Relaxed surfaces of ScAsNi (F-43m)

Miller indices refer to the conventional cell with roughly a = 5.8 Å. A slab's termination, or an adsorbate's site, needn't be the most stable one. Unless it was free, the lattice is the bulk crystal's, which may come from another functional.

A (100) slab (10 As, 10 Ni and 10 Sc atoms), relaxed in r2SCAN:
30
Lattice="5.7929 0 0 0 5.7929 0 0 0 29.3822" pbc="T T F"
Ni 1.448 4.345 7.845
Sc 5.673 0.12 8.912
Sc 3.016 2.777 8.912
As 0.003 2.9 8.887
As 2.893 5.789 8.887
Ni 1.448 1.448 10.369
Ni 4.345 4.345 10.369
As 5.786 0.007 11.792
Sc 0.007 2.903 11.793
As 2.903 2.89 11.792
Sc 2.89 5.786 11.793
Ni 4.345 1.448 13.239
Ni 1.448 4.345 13.245
As 2.897 0 14.691
Sc 5.792 0 14.691
As 0 2.896 14.691
Sc 2.897 2.896 14.691
Ni 1.448 1.448 16.137
Ni 4.345 4.345 16.143
Sc 2.89 0.007 17.589
Sc 0.007 2.89 17.589
As 2.903 2.903 17.59
As 5.786 5.786 17.59
Ni 4.345 1.448 19.013
Ni 1.448 4.345 19.013
As 2.893 0.003 20.495
As 0.003 2.893 20.495
Sc 3.016 3.016 20.471
Sc 5.673 5.673 20.471
Ni 1.448 1.448 21.537

A (100) slab (5 As, 5 Ni and 5 Sc atoms), relaxed in r2SCAN with the first 6 atoms held:
15
Lattice="4.0962 0 0 0 4.0962 0 0 0 27.934" pbc="T T F"
Ni 2.048 0 11.795
Sc 0 0 13.243
As 2.048 2.048 13.243
Ni 0 2.048 14.691
As 0 0 16.139
Sc 2.048 2.048 16.139
Sc 0 0 7.462
As 2.048 2.048 7.46
Ni 0 2.048 8.916
As 0 0 10.349
Sc 2.048 2.048 10.345
Ni 2.048 0 17.551
Sc 0 0 18.975
As 2.048 2.048 19.129
Ni 0 2.048 20.242

A (110) slab (8 As, 8 Ni and 8 Sc atoms), relaxed in r2SCAN:
24
Lattice="4.0962 0 0 0 5.7929 0 0 0 29.2367" pbc="T T F"
As 0 2.866 7.429
Sc 0 5.761 7.473
Ni 2.048 1.48 7.594
Sc 2.048 2.901 9.498
Ni 0 4.397 9.516
As 2.048 5.773 9.469
Sc 0 0.009 11.545
Ni 2.048 1.441 11.554
As 0 2.897 11.552
Sc 2.048 2.894 13.596
Ni 0 4.345 13.599
As 2.048 5.787 13.592
Ni 2.048 1.448 15.638
As 0 2.89 15.645
Sc 0 5.79 15.641
As 2.048 0.001 17.684
Sc 2.048 2.905 17.691
Ni 0 4.337 17.683
Sc 0 0.005 19.739
Ni 2.048 1.5 19.721
As 0 2.877 19.768
Ni 0 4.376 21.643
Sc 2.048 2.864 21.764
As 2.048 5.763 21.808

A (331) slab (10 As, 10 Ni and 10 Sc atoms), relaxed in r2SCAN with the first 12 atoms held:
30
Lattice="4.0962 0 0 2.0481 8.9274 0 0 0 27.5253" pbc="T T F"
As 4.096 3.759 11.437
Ni 2.048 2.349 11.769
Sc 4.096 0.94 12.101
As 2.048 7.048 12.766
Ni 4.096 5.638 13.098
Sc 2.048 4.229 13.43
As 2.048 1.41 14.095
Ni 0 0 14.427
Sc 4.096 7.518 14.759
As 4.096 4.699 15.424
Ni 2.048 3.289 15.756
Sc 4.096 1.879 16.088
As 4.096 2.611 7.631
Ni 2.048 1.487 7.958
Sc 2.048 8.806 8.158
As 2.048 6.131 8.731
Ni 4.096 4.738 8.896
Sc 2.048 3.417 9.449
As 2.048 0.443 10.118
Ni 2.048 8.001 10.46
Sc 4.096 6.522 10.704
As 2.048 7.998 16.797
Ni 4.096 6.634 17.075
Sc 2.048 5.185 17.39
As 2.048 2.288 18.103
Ni 4.096 0.931 18.409
Sc 4.096 8.358 18.887
As 4.096 5.598 19.427
Ni 2.048 4.223 19.565
Sc 4.096 2.856 19.947

A (210) slab (10 As, 10 Ni and 10 Sc atoms), relaxed in r2SCAN with the first 12 atoms held:
30
Lattice="5.7929 0 0 -2.8964 6.4766 0 0 0 27.2056" pbc="T T F"
Sc 0 1.295 11.336
As 2.896 1.295 11.336
Ni 1.448 5.829 11.984
As 0 3.886 12.631
Sc 2.896 3.886 12.631
Ni 1.448 1.943 13.279
As 0 0 13.927
Sc 2.896 0 13.927
Ni -1.448 4.534 14.574
Sc 0 2.591 15.222
As 2.896 2.591 15.222
Ni 4.345 0.648 15.87
As -0.073 6.467 7.463
Sc 5.642 0.21 7.591
Ni 1.403 4.593 8.214
Sc 2.984 2.491 8.675
As 0.062 2.625 8.759
Ni 1.419 0.65 9.441
Sc -0.003 5.185 10.043
As 2.916 5.152 9.994
Ni 4.315 3.231 10.677
As 0.023 5.204 16.547
Sc 2.906 5.175 16.534
Ni 1.418 3.247 17.124
Sc 2.883 1.344 17.774
As 0.026 1.257 17.881
Ni -1.495 5.775 18.349
Sc 0.069 3.872 19.061
As 2.865 3.931 19.209
Ni 4.341 2.12 19.514
